Relaxed structures: P-3m1 Ta2C(01-11) on Pnma YScO3(001)

5 cells of Ta2C(01-11) on 2 of YScO3(001), with [5-4-13] along [110]; the film is strained by +1.7% and +1.7% in the plane and −1.0% along its normal. The learned potential PET-MAD placed the film on the substrate, for up to three pairs of terminations. DFT then relaxed up to 6 Å on each side of the interface, with the rest of the substrate held and the rest of the film rigid, and the same atoms of each slab alone.

The strained slab of P-3m1 Ta2C(01-11) alone (25 C and 50 Ta atoms), relaxed in r2SCAN+rVV10:
75
Lattice="5.7148 7.8883 0 -5.7148 7.8883 0 0 0 23.04" pbc="T T F"
C -3.124 5.134 6.722
C 2.591 6.712 6.722
C -3.124 8.29 6.722
C 2.591 9.867 6.722
C -3.124 11.445 6.722
Ta -1.636 3.558 6.806
Ta -1.636 6.713 6.806
Ta 4.079 8.291 6.806
Ta -1.636 9.869 6.806
Ta -1.636 13.024 6.806
Ta 1.117 1.978 7.059
Ta 1.117 5.134 7.059
Ta -4.598 6.711 7.059
Ta 1.117 8.289 7.059
Ta 1.117 11.444 7.059
Ta -2.919 5.134 9.03
Ta 2.796 6.712 9.03
Ta -2.919 8.289 9.03
Ta 2.796 9.867 9.03
Ta -2.919 11.445 9.03
C 1.25 1.976 9.182
C 1.25 5.132 9.182
C -4.465 6.709 9.182
C 1.25 8.287 9.182
C 1.25 11.442 9.182
Ta -0.307 3.55 9.368
Ta -0.307 6.705 9.368
Ta 5.407 8.283 9.368
Ta -0.307 9.86 9.368
Ta -0.307 13.016 9.368
Ta 1.482 5.142 11.346
Ta -4.233 6.719 11.346
Ta 1.482 8.297 11.346
Ta -4.233 9.875 11.346
Ta 1.482 11.452 11.346
C -0.063 0.391 11.52
C -0.063 3.546 11.52
C -0.063 6.702 11.52
C -0.063 9.857 11.52
C -0.063 13.012 11.52
Ta -1.606 5.104 11.698
Ta 4.109 6.682 11.698
Ta -1.606 8.26 11.698
Ta 4.109 9.838 11.698
Ta -1.606 11.415 11.698
Ta 0.164 0.387 13.696
Ta 0.164 3.542 13.696
Ta 0.164 6.697 13.696
Ta 0.164 9.853 13.696
Ta 0.164 13.008 13.696
C -1.38 1.959 13.87
C -1.38 5.114 13.87
C 4.335 6.692 13.87
C -1.38 8.27 13.87
C -1.38 11.425 13.87
Ta 2.798 5.108 13.973
Ta -2.916 6.686 13.973
Ta 2.799 8.264 13.973
Ta -2.916 9.841 13.973
Ta 2.799 11.419 13.973
Ta -1.283 1.954 15.973
Ta -1.283 5.11 15.973
Ta 4.432 6.688 15.973
Ta -1.283 8.265 15.973
Ta -1.283 11.421 15.973
Ta 1.484 3.53 16.218
Ta 1.484 6.685 16.218
Ta -4.231 8.263 16.218
Ta 1.484 9.841 16.218
Ta 1.484 12.996 16.218
C 2.94 5.109 16.271
C -2.775 6.687 16.271
C 2.94 8.264 16.271
C -2.775 9.842 16.271
C 2.94 11.42 16.271
